Relaxed point defects in ZnSiP2 (I-42d)

Each is one defect in a periodic cell, named by the atoms that it adds and removes. Nearby atoms may have rearranged, and its site needn't be the most stable one. Unless it was free, the lattice is the bulk crystal's, which may come from another functional.

One interstitial P atom (P25Si12Zn12, charge -2, atomic moments summing to 0.5 μB), relaxed in r2SCAN:
49
Lattice="2.6887 -8.0662 -5.2321 2.6887 8.0662 -5.2321 8.0662 -2.6887 5.2321" pbc="T T T"
Zn 5.395 -2.584 -7.786
P 6.768 -1.249 -6.495
P 4.071 1.294 -6.528
P 3.996 -4.166 -6.389
Zn 2.715 -8.001 -5.245
Si 5.397 -5.357 -5.189
Zn 8.13 -2.72 -5.24
Si 5.376 0.009 -5.226
Zn 2.705 2.637 -5.206
Zn 8.033 2.644 -5.225
P 4.183 -6.733 -3.904
P 6.664 -4.005 -3.921
P 11.979 -3.804 -3.883
P 4.124 -1.329 -3.92
P 9.466 -1.293 -3.924
P 6.617 1.329 -3.91
P 4.307 4.041 -3.915
Si 5.395 -2.68 -2.654
Si 5.41 -8.094 -2.617
Zn 2.717 -5.37 -2.647
Zn 8.015 -5.379 -2.607
Si 10.739 -2.569 -2.612
Zn 2.641 -0.033 -2.613
Zn 8.031 -0.007 -2.625
Si 5.457 2.717 -2.594
Si 10.745 2.655 -2.648
Zn 8.072 5.356 -2.593
P 9.418 -3.937 -1.367
P 9.4 1.421 -1.399
P 3.981 1.484 -1.384
P 9.429 -9.306 -1.346
P 6.715 -6.829 -1.29
P 4.073 -3.939 -1.347
P 1.34 -1.48 -1.28
P 6.704 -1.447 -1.312
P 6.794 3.908 -1.255
Zn 5.253 0.009 -0.091
Si 8.078 -8.092 -0.023
Zn 10.743 -5.324 -0.001
Si 8.015 -2.796 -0.034
Si 2.771 -2.708 -0.006
Si 8.114 2.622 0.162
P 9.33 -6.72 1.277
P 6.769 -4.092 1.296
P 9.237 -1.528 1.258
P 3.979 -1.348 1.298
P 6.567 1.316 1.26
P 9.489 1.376 1.39
Si 8.062 0.065 2.476
